Relaxed structures from a DFT study of interstitial H in amorphous In-Ga-Zn oxide (In:Ga:Zn = 2:1:1)

They can include metastable forms and reference structures, such as a clean host or a free molecule. Learned potentials proposed many of the starting structures, and made any amorphous part.

A periodic cell (Ga18HIn36O99Zn18, charge +1), relaxed in HSE06:
172
Lattice="12.999 0 0 0 12.999 0 0 0 12.999" pbc="T T T"
O 4.317 7.599 0.026
In 6.614 0.445 0.115
O 5.57 9.975 0.089
Zn 0.83 1.222 0.211
O 9.523 9.532 0.362
O 7.858 11.78 0.413
In 3.485 2.561 0.519
O 0.722 10.306 0.509
In 0.566 4.661 0.757
In 10.69 1.311 0.878
In 2.369 11.744 0.936
O 10.822 12.263 0.894
In 6.528 3.574 1.035
O 8.209 4.872 1.022
O 4.591 4.307 1.079
In 0.128 8.188 1.124
O 5.353 1.637 1.223
O 12.201 2.951 1.385
O 8.555 1.01 1.649
O 12.507 6.229 1.591
Ga 7.944 6.669 1.678
O 0.694 12.872 1.719
Zn 3.795 8.057 1.805
Zn 5.502 10.726 1.847
In 12.308 11.21 1.866
O 1.935 7.79 2.052
O 9.738 6.866 2.185
Ga 8.349 12.187 2.182
O 11.822 9.224 2.325
O 7.601 8.685 2.366
In 9.734 9.027 2.368
O 3.852 11.859 2.353
O 2.841 1.968 2.597
Zn 4.534 0.73 2.719
O 1.668 4.752 2.716
O 6.63 11.963 2.844
O 6.574 6.375 2.932
O 4.84 9.171 2.995
O 10.827 1.39 3.102
O 7.205 3.465 3.073
O 9.547 11.176 3.15
Ga 11.983 2.873 3.202
Zn 1.4 0.684 3.307
In 11.34 6.201 3.312
In 8.696 2.1 3.425
Ga 1.72 6.528 3.372
Ga 6.288 8.166 3.616
Ga 2.174 3.31 3.712
O 11.107 4.267 3.94
Zn 3.775 10.821 4.048
O 12.486 11.316 4.04
O 0.519 2.36 4.122
Ga 7.017 4.982 4.096
O 0.125 6.791 4.246
O 5.526 1.291 4.335
O 3.196 6.806 4.411
In 10.754 12.664 4.399
O 9.949 8.714 4.512
O 8.549 0.282 4.564
O 2.12 12.668 4.705
H 4.981 0.686 4.875
Zn 11.568 9.732 4.949
O 2.588 9.692 5.008
Zn 8.947 10.333 4.972
In 6.662 12.236 4.969
O 8.278 5.741 5.24
O 9.236 2.817 5.256
O 3.003 3.55 5.306
O 5.665 4.639 5.294
O 4.646 12.033 5.306
Zn 3.832 5.306 5.393
O 5.901 7.848 5.411
O 7.13 10.236 5.356
In 1.109 11.046 5.545
Zn 5.401 2.763 5.64
O 10.964 6.378 5.806
Zn 9.281 7.401 5.796
O 10.384 11.202 5.921
O 11.692 0.538 6.03
Zn 0 1.931 6.039
In 10.216 4.43 6.008
Ga 12.695 7.041 6.008
In 3.695 8.202 6.002
Ga 3.254 0.023 6.162
O 12.732 8.862 6.21
In 8.54 1.343 6.448
Zn 6.779 6.354 6.486
O 4.268 1.45 6.828
Ga 6.691 9.289 6.868
O 1.538 1.255 6.976
O 6.879 2.456 7.014
O 7.15 12.801 6.99
Zn 2.724 2.747 7.14
O 11.937 3.336 7.08
O 3.725 6.313 7.115
O 0.692 6.121 7.206
O 8.069 8.026 7.247
O 0.013 11.38 7.326
O 2.612 11.707 7.262
Ga 11.286 12.169 7.334
O 5.004 9.02 7.621
O 9.046 4.36 7.757
O 9.821 0.559 7.853
O 2.345 8.818 7.856
Zn 0.504 9.508 7.892
O 6.367 5.405 8.07
Ga 7.254 3.808 8.199
In 5.739 0.94 8.326
Zn 11.24 1.935 8.302
In 12.948 4.666 8.465
In 2.227 6.855 8.529
O 7.322 10.319 8.464
In 8.501 12.056 8.533
O 2.559 4.03 8.572
In 3.607 10.421 8.614
In 1.267 12.864 8.559
In 4.48 4.873 8.653
O 10.359 11.033 8.658
O 12.222 0.318 9.078
O 5.413 2.975 9.103
O 11.177 5.504 9.215
O 4.77 12.174 9.161
In 8.398 8.735 9.353
Ga 9.615 4.509 9.523
Zn 5.205 7.855 9.471
O 7.358 0.347 9.738
O 12.9 9.23 9.662
Ga 11.258 9.962 9.832
O 2.454 1.046 9.88
O 10.434 2.788 9.873
O 0.287 3.238 9.905
O 7.915 3.547 9.921
O 0.767 6.305 9.945
O 3.9 6.441 9.921
O 1.971 11.336 9.919
O 6.991 7.499 10.148
O 10.291 8.419 10.103
O 4.825 9.612 10.337
In 6.262 11.255 10.425
In 2.247 2.992 10.476
In 11.642 6.844 10.685
In 8.673 1.817 10.838
Ga 11.594 12.92 10.756
Zn 5.92 3.282 10.956
O 8.059 10.288 11.048
In 3.439 12.627 11.029
O 9.783 0.054 11.132
O 9.208 5.636 11.094
O 2.439 8.512 11.205
In 1.026 10.048 11.334
O 11.697 11.115 11.254
In 11.9 3.047 11.381
Ga 7.454 6.261 11.418
Ga 1.505 6.994 11.5
O 3.938 3.435 11.562
O 6.117 5.087 11.748
O 5.389 12.585 11.758
Ga 4.093 9.212 12.045
O 12.266 1.075 12.053
O 12.889 7.849 12.072
O 11.81 5.008 12.171
O 7.094 2.289 12.261
O 3.068 10.806 12.27
In 9.681 11.305 12.337
In 4.182 5.577 12.425
O 10 2.734 12.519
O 2.064 5.709 12.616
O 1.453 3.014 12.746
O 2.703 0.567 12.858
In 9.892 4.799 12.938
O 7.627 7.277 12.954
In 7.489 9.329 12.96

A periodic cell (Ga18HIn36O99Zn18, charge -1), relaxed in r2SCAN:
172
Lattice="12.999 0 0 0 12.999 0 0 0 12.999" pbc="T T T"
In 9.843 4.937 0.134
O 5.55 10.008 0.064
Zn 0.81 1.179 0.167
O 4.285 7.602 0.156
O 9.605 9.438 0.161
In 6.544 0.36 0.288
O 7.867 11.68 0.401
O 7.799 4.966 0.515
O 0.764 10.342 0.464
In 3.458 2.51 0.682
In 0.515 4.668 0.804
In 2.398 11.742 0.932
In 10.596 1.373 0.977
O 10.71 12.276 0.952
In 6.503 3.461 1.119
O 4.601 4.299 1.126
In 0.285 8.223 1.064
O 5.312 1.572 1.444
O 11.987 3.147 1.473
Ga 7.752 6.654 1.467
O 12.587 6.324 1.625
O 8.463 0.921 1.704
O 9.68 6.517 1.707
O 0.666 12.892 1.684
Zn 5.526 10.688 1.845
In 12.303 11.227 1.781
Zn 3.916 8.006 2.011
O 2.007 7.843 2.145
O 7.677 8.641 2.098
O 11.846 9.232 2.131
In 9.789 8.886 2.151
Ga 8.381 12.057 2.172
O 3.878 11.78 2.309
O 1.689 4.751 2.703
O 2.867 1.947 2.767
O 6.654 11.924 2.835
O 7.573 3.718 2.91
O 6.644 6.456 2.975
Zn 4.677 0.681 3.12
O 10.804 1.357 3.129
O 5.035 9.164 3.097
O 9.508 10.938 3.122
In 11.305 6.311 3.245
Zn 1.313 0.726 3.276
Ga 11.81 2.936 3.297
Ga 1.716 6.514 3.409
In 8.314 1.916 3.576
Ga 6.583 8.248 3.734
Ga 2.081 3.329 3.782
Zn 3.844 10.781 3.998
O 12.487 11.211 3.956
O 0.409 2.389 4.128
O 11.084 4.419 4.058
Ga 7.071 5.026 4.102
O 10.427 8.104 4.085
O 6.278 1.438 4.267
O 0.129 6.687 4.31
In 10.768 12.555 4.336
O 3.274 6.774 4.353
H 8.147 8.561 4.546
O 8.695 0.079 4.675
Zn 11.601 9.556 4.723
O 1.904 12.716 4.719
O 4.507 12.437 4.847
Zn 8.784 10.261 4.897
O 2.683 9.696 4.993
In 6.587 12.426 5.02
O 5.669 4.491 5.148
O 9.259 2.751 5.255
O 8.306 5.726 5.31
O 2.844 3.645 5.38
Zn 3.913 5.266 5.379
O 6.958 10.429 5.446
O 5.917 7.841 5.497
In 1.113 10.976 5.514
Zn 5.569 2.629 5.622
Zn 9.312 7.459 5.663
O 10.394 10.911 5.789
Ga 3.181 0.166 6.029
O 11.716 0.375 5.985
Zn 12.953 1.858 6.041
In 10.141 4.458 6.049
Ga 12.64 6.998 6.048
In 3.764 8.157 5.977
O 12.79 8.855 6.12
O 10.903 6.419 6.224
In 8.613 1.304 6.516
Zn 6.885 6.445 6.582
O 4.29 1.518 6.76
Ga 6.68 9.341 6.894
O 1.567 1.305 6.955
O 6.943 2.425 7.11
O 11.928 3.243 7.126
O 3.755 6.273 7.094
O 7.145 12.815 7.076
Zn 2.748 2.821 7.176
O 0.703 6.056 7.188
O 8.115 8.094 7.206
O 2.703 11.763 7.158
Ga 11.239 11.981 7.218
O 0.027 11.35 7.326
O 4.995 9.042 7.653
O 9.032 4.301 7.832
O 2.338 8.821 7.8
Zn 0.489 9.461 7.841
O 9.908 0.43 7.86
O 6.356 5.366 8.022
In 5.726 0.958 8.341
Ga 7.242 3.791 8.283
Zn 11.265 1.874 8.375
In 12.959 4.618 8.488
In 2.209 6.838 8.465
O 7.303 10.335 8.49
In 1.291 12.863 8.503
In 3.6 10.432 8.578
O 10.358 10.931 8.615
O 2.551 4.047 8.659
In 8.514 12.057 8.66
In 4.503 4.912 8.777
O 12.307 0.354 9.154
O 5.383 2.963 9.153
O 4.765 12.189 9.178
O 11.192 5.401 9.295
In 8.432 8.731 9.325
Zn 5.214 7.877 9.483
Ga 9.599 4.481 9.596
O 12.947 9.244 9.631
O 7.345 0.387 9.797
Ga 11.298 9.941 9.838
O 2.002 11.333 9.847
O 2.453 1.059 9.861
O 10.38 2.716 9.921
O 0.738 6.299 9.913
O 3.815 6.548 9.889
O 0.252 3.228 10.013
O 7.876 3.586 10.034
O 7.019 7.438 10.011
O 10.321 8.409 10.117
O 4.819 9.605 10.37
In 6.234 11.253 10.46
In 2.22 2.985 10.557
In 11.569 6.781 10.766
Ga 11.615 12.955 10.781
In 8.61 1.822 10.944
Zn 5.826 3.209 11.041
O 8.087 10.334 10.992
In 3.446 12.649 11.016
O 9.777 0.028 11.069
O 9.23 5.679 11.122
O 11.745 11.131 11.25
O 5.856 5.172 11.319
Ga 7.395 6.169 11.347
O 2.449 8.501 11.271
In 1.062 10.066 11.293
Ga 1.502 6.967 11.447
In 11.796 3.096 11.453
O 3.9 3.32 11.691
O 5.386 12.611 11.799
O 12.902 7.859 12.037
O 12.17 1.106 12.148
Ga 4.087 9.193 12.095
O 11.784 5.047 12.247
O 3.067 10.83 12.216
O 6.98 2.21 12.335
In 9.703 11.3 12.296
In 4.165 5.585 12.498
O 9.892 2.805 12.604
O 2.037 5.677 12.59
O 7.37 7.333 12.777
O 2.686 0.573 12.856
O 1.413 2.989 12.892
In 7.496 9.365 12.907

A periodic cell (Ga18HIn36O99Zn18, charge -1), relaxed in HSE06:
172
Lattice="12.999 0 0 0 12.999 0 0 0 12.999" pbc="T T T"
In 9.833 4.938 0.117
O 5.564 9.992 0.072
In 6.53 0.369 0.244
Zn 0.816 1.18 0.173
O 4.286 7.592 0.162
O 9.577 9.482 0.184
O 0.765 10.347 0.436
O 7.853 11.726 0.41
O 7.813 4.96 0.55
In 3.462 2.498 0.674
In 0.524 4.666 0.813
In 2.402 11.739 0.915
O 10.739 12.3 0.938
In 10.593 1.386 0.994
In 6.508 3.458 1.113
O 4.608 4.273 1.113
In 0.275 8.225 1.054
O 5.32 1.558 1.424
O 11.99 3.149 1.481
Ga 7.776 6.656 1.475
O 12.61 6.323 1.634
O 8.482 0.938 1.736
O 9.699 6.514 1.696
O 0.691 12.872 1.685
In 12.311 11.234 1.765
Zn 5.523 10.679 1.854
Zn 3.899 7.994 2.018
O 1.986 7.853 2.144
O 7.689 8.632 2.109
O 11.837 9.25 2.082
In 9.789 8.905 2.156
Ga 8.358 12.083 2.183
O 3.861 11.756 2.303
O 1.691 4.757 2.71
O 2.874 1.948 2.761
O 7.533 3.698 2.922
O 6.644 11.923 2.853
O 6.657 6.455 2.975
Zn 4.695 0.659 3.105
O 10.842 1.343 3.132
O 5.034 9.153 3.097
O 9.502 10.962 3.11
In 11.307 6.303 3.231
Zn 1.331 0.725 3.276
Ga 11.818 2.936 3.299
Ga 1.696 6.522 3.404
In 8.288 1.915 3.59
Ga 6.578 8.239 3.731
Ga 2.084 3.326 3.77
O 12.484 11.201 3.949
Zn 3.837 10.773 4.001
O 0.417 2.392 4.128
O 11.082 4.419 4.053
Ga 7.056 5.023 4.099
O 10.441 8.101 4.068
O 6.273 1.423 4.276
O 0.117 6.68 4.316
O 3.257 6.791 4.343
In 10.77 12.556 4.331
H 8.152 8.566 4.55
O 8.694 0.081 4.68
Zn 11.602 9.553 4.748
O 1.91 12.718 4.73
Zn 8.779 10.288 4.88
O 4.509 12.423 4.851
O 2.675 9.706 5.021
In 6.58 12.424 5.03
O 5.658 4.488 5.142
O 9.253 2.743 5.252
O 8.294 5.717 5.305
O 2.85 3.641 5.364
Zn 3.902 5.273 5.353
O 5.913 7.848 5.494
O 6.967 10.44 5.463
In 1.108 10.994 5.511
Zn 5.571 2.626 5.625
Zn 9.312 7.445 5.652
O 10.395 10.914 5.781
Ga 3.191 0.15 6.038
O 11.714 0.363 5.981
Zn 12.952 1.85 6.044
In 10.122 4.452 6.037
In 3.764 8.159 5.973
Ga 12.626 6.978 6.053
O 10.892 6.397 6.221
O 12.767 8.828 6.15
In 8.611 1.298 6.509
Zn 6.893 6.453 6.585
O 4.297 1.501 6.764
Ga 6.684 9.34 6.893
O 1.561 1.292 6.969
O 6.954 2.42 7.109
O 11.93 3.233 7.145
O 3.739 6.28 7.071
O 7.145 12.82 7.073
Zn 2.745 2.806 7.15
O 0.685 6.039 7.199
O 8.109 8.094 7.213
O 2.699 11.764 7.172
Ga 11.238 11.972 7.207
O 0.029 11.346 7.315
O 4.994 9.057 7.641
O 9.9 0.431 7.847
O 9.034 4.302 7.832
O 2.34 8.816 7.82
Zn 0.491 9.46 7.853
O 6.349 5.354 8.01
In 5.738 0.957 8.342
Ga 7.243 3.786 8.279
Zn 11.257 1.862 8.386
In 2.205 6.83 8.447
In 12.928 4.62 8.498
O 7.321 10.332 8.494
In 1.287 12.857 8.511
O 2.581 4.023 8.646
In 3.603 10.435 8.57
O 10.356 10.947 8.613
In 8.509 12.061 8.642
In 4.498 4.909 8.74
O 5.393 2.965 9.141
O 12.312 0.355 9.175
O 4.776 12.185 9.168
O 11.184 5.417 9.31
In 8.432 8.729 9.328
Zn 5.207 7.88 9.474
Ga 9.595 4.485 9.595
O 12.942 9.297 9.654
O 7.358 0.385 9.783
O 3.818 6.538 9.845
O 2.018 11.332 9.849
O 2.441 1.043 9.875
O 10.39 2.733 9.932
O 0.741 6.323 9.9
Ga 11.283 9.963 9.855
O 0.275 3.284 10.05
O 7.88 3.573 10.023
O 7.019 7.446 10.011
O 10.322 8.414 10.104
O 4.82 9.604 10.369
In 6.234 11.242 10.443
In 2.242 2.976 10.527
In 11.58 6.789 10.764
Ga 11.603 12.968 10.799
In 8.615 1.833 10.944
Zn 5.822 3.229 11.03
O 8.071 10.338 11.006
In 3.45 12.64 11.01
O 9.77 0.064 11.101
O 9.206 5.668 11.119
Ga 7.386 6.185 11.349
O 2.458 8.488 11.29
In 1.099 10.057 11.288
O 11.683 11.15 11.261
O 5.856 5.182 11.358
Ga 1.508 6.955 11.441
In 11.798 3.103 11.461
O 3.893 3.305 11.684
O 5.386 12.597 11.773
O 12.908 7.832 12.039
O 12.185 1.128 12.141
Ga 4.1 9.187 12.099
O 11.768 5.048 12.248
O 3.081 10.822 12.216
O 6.985 2.214 12.329
In 9.682 11.333 12.314
In 4.164 5.576 12.522
O 9.899 2.807 12.615
O 2.046 5.669 12.58
O 2.692 0.56 12.846
O 7.4 7.333 12.785
O 1.436 2.988 12.949
In 7.498 9.361 12.907

A periodic cell (Ga18HIn36O99Zn18, charge -1), relaxed in r2SCAN:
172
Lattice="12.999 0 0 0 12.999 0 0 0 12.999" pbc="T T T"
O 1.311 2.979 0.043
O 7.436 7.349 0.012
Zn 0.783 1.132 0.098
In 7.445 9.38 0.086
O 5.491 10 0.094
In 6.579 0.443 0.217
O 9.55 9.467 0.278
In 10.092 4.761 0.403
O 0.729 10.393 0.416
O 7.867 11.736 0.402
O 8.003 4.948 0.529
In 3.385 2.544 0.615
O 10.857 12.367 0.658
In 0.509 4.743 0.79
In 6.394 3.658 0.912
In 2.399 11.766 0.924
In 10.521 1.38 0.959
In 0.239 8.286 1.033
O 4.439 4.346 1.092
O 5.315 1.663 1.322
O 11.662 3.427 1.454
O 12.557 6.387 1.592
Ga 7.916 6.602 1.606
O 8.445 0.961 1.696
O 0.707 12.922 1.687
O 9.764 6.435 1.823
Zn 3.888 8.041 1.76
Zn 5.478 10.803 1.816
In 12.264 11.33 1.778
O 2.015 7.862 2.035
O 11.901 9.327 2.19
Ga 8.399 12.098 2.174
In 9.808 9.081 2.289
O 7.723 8.687 2.398
O 3.881 11.92 2.351
O 2.89 1.975 2.716
O 1.687 4.812 2.679
O 7.33 3.725 2.836
O 6.594 6.407 2.91
O 4.913 9.173 2.948
O 9.794 11.187 2.909
O 6.711 11.847 2.855
Zn 4.625 0.804 2.969
O 10.997 1.284 3.019
Zn 1.343 0.757 3.294
Ga 11.783 2.949 3.252
In 11.356 6.319 3.286
Ga 1.753 6.583 3.352
In 8.002 1.929 3.522
Ga 6.37 8.187 3.625
Ga 2.119 3.373 3.712
Zn 3.804 10.7 3.935
O 0.435 2.453 4.039
O 10.479 8.149 4.043
O 12.579 11.326 3.954
O 11.113 4.406 4.076
Ga 7.052 5.029 4.099
O 6.045 1.303 4.262
O 0.183 6.775 4.26
In 10.734 12.589 4.325
O 3.26 6.826 4.364
O 8.643 0.168 4.582
Zn 11.741 9.606 4.62
O 2.153 12.812 4.698
O 2.509 9.709 4.884
In 6.741 12.209 4.995
O 9.051 2.831 5.119
O 5.684 4.534 5.222
O 4.731 11.871 5.159
O 2.961 3.637 5.288
O 8.295 5.815 5.264
Zn 3.904 5.331 5.365
O 5.88 7.836 5.356
In 1.131 11.154 5.485
Zn 5.498 2.632 5.59
Zn 9.512 7.424 5.634
O 7.39 10.28 5.563
O 10.549 11.071 5.816
O 11.657 0.522 5.946
In 3.697 8.273 5.922
Zn 9.223 9.765 5.946
Zn 12.877 2.003 5.97
In 10.118 4.417 5.995
Ga 12.711 7.015 6.014
Ga 3.493 12.936 5.99
O 11.013 6.315 6.117
O 12.732 8.852 6.116
In 8.589 1.337 6.437
Zn 6.73 6.441 6.472
O 4.28 1.441 6.732
Zn 2.693 2.745 7.019
Ga 6.575 9.625 7.049
O 1.324 1.465 7.053
O 6.903 2.432 7.071
O 11.831 3.352 7.073
O 0.784 6.057 7.119
O 3.815 6.383 7.093
H 8.367 8.144 7.121
O 7.181 12.798 7.063
O 2.652 11.813 7.178
O 4.824 9.446 7.308
O 0.047 11.411 7.288
Ga 11.301 12.149 7.254
O 7.524 8.033 7.677
O 9.868 0.561 7.835
O 9.038 4.307 7.79
O 2.309 8.817 7.799
Zn 0.464 9.497 7.774
O 6.366 5.378 8
Ga 7.266 3.808 8.228
In 5.736 0.944 8.314
Zn 11.273 1.949 8.323
In 12.874 4.734 8.428
O 2.581 4.044 8.473
In 2.245 6.846 8.465
In 1.266 12.93 8.456
In 4.49 4.862 8.575
In 3.519 10.445 8.592
O 10.332 10.998 8.552
O 7.287 10.45 8.652
In 8.557 12.18 8.732
O 12.215 0.316 9.041
O 5.36 2.95 9.118
O 4.727 12.188 9.195
O 11.139 5.524 9.272
Ga 9.592 4.529 9.575
O 12.893 9.252 9.553
In 8.226 8.751 9.657
Ga 11.24 9.932 9.732
O 7.286 0.457 9.808
O 2.455 1.074 9.812
O 0.796 6.261 9.836
O 10.385 2.775 9.873
O 0.246 3.27 9.879
O 1.949 11.376 9.851
O 7.874 3.668 9.999
O 3.846 6.307 10.005
Zn 5.233 7.596 10.033
O 10.207 8.474 10.156
In 2.232 3.032 10.323
O 4.831 9.505 10.315
O 7.039 7.266 10.364
In 6.188 11.273 10.48
Ga 11.571 12.928 10.708
In 8.623 1.877 10.89
In 11.306 6.774 10.905
O 9.71 12.968 10.909
Zn 5.787 3.22 10.967
In 3.419 12.68 10.994
O 7.975 10.295 11.15
O 9.356 5.663 11.228
O 2.353 8.526 11.199
In 0.952 10.103 11.242
O 11.703 11.102 11.169
In 11.841 3.1 11.373
Ga 1.358 7.004 11.396
O 3.798 3.373 11.6
Ga 7.545 6.017 11.708
O 5.989 5.015 11.757
O 5.351 12.602 11.829
O 12.24 1.117 11.966
O 12.773 7.881 11.998
Ga 4.01 9.231 12.035
O 11.859 5.018 12.216
O 3.059 10.85 12.201
O 6.985 2.26 12.254
In 9.685 11.278 12.269
In 4.035 5.548 12.367
O 9.91 2.732 12.514
O 1.944 5.755 12.564
O 2.671 0.585 12.816
O 4.292 7.591 12.949

A periodic cell (Ga18HIn36O99Zn18, charge -1), relaxed in HSE06:
172
Lattice="12.999 0 0 0 12.999 0 0 0 12.999" pbc="T T T"
O 7.477 7.34 0.016
Zn 0.781 1.125 0.102
In 7.443 9.36 0.058
O 5.511 9.99 0.089
In 6.551 0.451 0.175
O 1.309 2.962 0.191
O 9.498 9.529 0.309
In 10.056 4.696 0.406
O 0.75 10.397 0.382
O 7.859 11.812 0.395
O 7.958 4.925 0.492
In 3.378 2.537 0.618
O 10.875 12.396 0.67
In 0.509 4.754 0.787
In 2.409 11.766 0.896
In 10.505 1.389 1.008
In 6.404 3.616 0.952
In 0.227 8.283 1.001
O 4.469 4.32 1.057
O 5.313 1.643 1.313
O 11.606 3.395 1.474
O 12.572 6.387 1.593
Ga 7.93 6.58 1.605
O 8.46 0.997 1.74
O 0.731 12.895 1.69
O 9.754 6.307 1.83
Zn 3.86 8.031 1.762
Zn 5.485 10.786 1.82
In 12.284 11.33 1.762
O 1.985 7.872 2.029
O 11.852 9.35 2.047
Ga 8.375 12.139 2.175
In 9.792 9.155 2.319
O 3.871 11.894 2.326
O 7.743 8.645 2.414
O 2.913 1.974 2.728
O 1.694 4.825 2.675
O 7.359 3.722 2.844
O 6.595 6.386 2.892
O 4.916 9.158 2.935
O 9.763 11.227 2.917
O 6.704 11.851 2.861
Zn 4.65 0.781 2.973
O 11.011 1.273 3.055
Zn 1.364 0.767 3.283
Ga 11.78 2.946 3.269
In 11.355 6.307 3.262
Ga 1.731 6.592 3.348
In 8.028 1.94 3.558
Ga 6.363 8.159 3.607
Ga 2.116 3.379 3.693
Zn 3.807 10.702 3.93
O 0.441 2.457 4.034
O 10.517 8.144 3.998
O 12.554 11.271 3.951
O 11.132 4.41 4.094
Ga 7.053 5.029 4.097
O 6.075 1.319 4.259
O 0.167 6.757 4.261
In 10.732 12.582 4.342
O 3.24 6.842 4.354
O 8.644 0.175 4.614
Zn 11.687 9.609 4.738
O 2.123 12.815 4.713
O 2.525 9.725 4.907
In 6.737 12.229 5.001
O 9.075 2.824 5.149
O 4.719 11.942 5.096
O 5.68 4.527 5.2
O 2.954 3.651 5.264
Zn 3.906 5.34 5.336
O 8.289 5.812 5.258
O 5.871 7.824 5.334
In 1.123 11.151 5.466
Zn 5.511 2.63 5.594
Zn 9.525 7.435 5.616
O 7.362 10.32 5.591
O 10.541 11.071 5.832
In 3.709 8.271 5.912
O 11.669 0.503 5.955
Zn 12.881 1.997 5.976
In 10.128 4.42 6.002
Ga 12.704 6.983 6.013
Zn 9.187 9.773 5.962
Ga 3.478 12.944 5.988
O 11.003 6.308 6.133
O 12.735 8.813 6.156
In 8.581 1.334 6.452
Zn 6.745 6.455 6.466
O 4.288 1.437 6.728
Zn 2.699 2.747 6.98
O 1.328 1.47 7.066
O 6.912 2.438 7.082
O 11.839 3.352 7.092
O 0.777 6.025 7.115
O 3.827 6.387 7.068
H 8.335 8.154 7.136
Ga 6.572 9.658 7.076
O 7.171 12.811 7.076
O 2.658 11.82 7.179
O 4.819 9.476 7.28
O 0.06 11.396 7.269
Ga 11.314 12.144 7.269
O 7.504 8.06 7.692
O 9.863 0.561 7.831
O 9.053 4.313 7.798
O 2.325 8.809 7.815
Zn 0.48 9.487 7.793
O 6.379 5.374 7.987
Ga 7.283 3.813 8.23
In 5.741 0.953 8.32
Zn 11.265 1.941 8.323
O 2.635 4.036 8.441
In 12.861 4.746 8.449
In 2.259 6.827 8.424
In 1.268 12.922 8.443
In 4.516 4.875 8.571
In 3.523 10.451 8.576
O 10.331 11.011 8.573
O 7.298 10.468 8.668
In 8.56 12.198 8.742
O 12.214 0.293 9.027
O 5.362 2.952 9.122
O 4.738 12.185 9.188
O 11.147 5.526 9.312
Ga 9.601 4.522 9.579
O 12.897 9.307 9.58
In 8.237 8.775 9.663
O 7.297 0.475 9.804
O 2.451 1.054 9.802
O 0.833 6.265 9.798
Ga 11.232 9.944 9.763
O 1.966 11.376 9.842
O 10.4 2.777 9.882
O 0.284 3.314 9.911
O 7.892 3.656 9.993
O 3.846 6.325 9.958
Zn 5.248 7.586 10.033
In 2.276 3.018 10.249
O 10.204 8.477 10.164
O 4.826 9.499 10.313
O 7.058 7.31 10.387
In 6.175 11.255 10.474
Ga 11.564 12.928 10.702
In 8.624 1.881 10.895
In 11.252 6.759 10.95
O 9.707 12.986 10.914
Zn 5.774 3.237 10.975
In 3.419 12.676 10.98
O 9.342 5.653 11.229
In 0.988 10.114 11.235
O 7.966 10.313 11.156
O 11.66 11.116 11.191
O 2.337 8.52 11.252
In 11.851 3.087 11.369
Ga 1.35 6.986 11.372
O 3.764 3.364 11.6
O 5.948 5.067 11.66
Ga 7.53 6.016 11.706
O 5.345 12.597 11.799
O 12.283 1.119 11.918
O 12.753 7.816 11.991
Ga 4.015 9.222 12.033
O 11.831 4.977 12.241
O 3.084 10.851 12.19
O 6.977 2.268 12.256
In 9.671 11.321 12.294
In 4.031 5.541 12.369
O 9.91 2.691 12.516
O 1.945 5.738 12.541
O 2.67 0.581 12.799
O 4.292 7.585 12.951
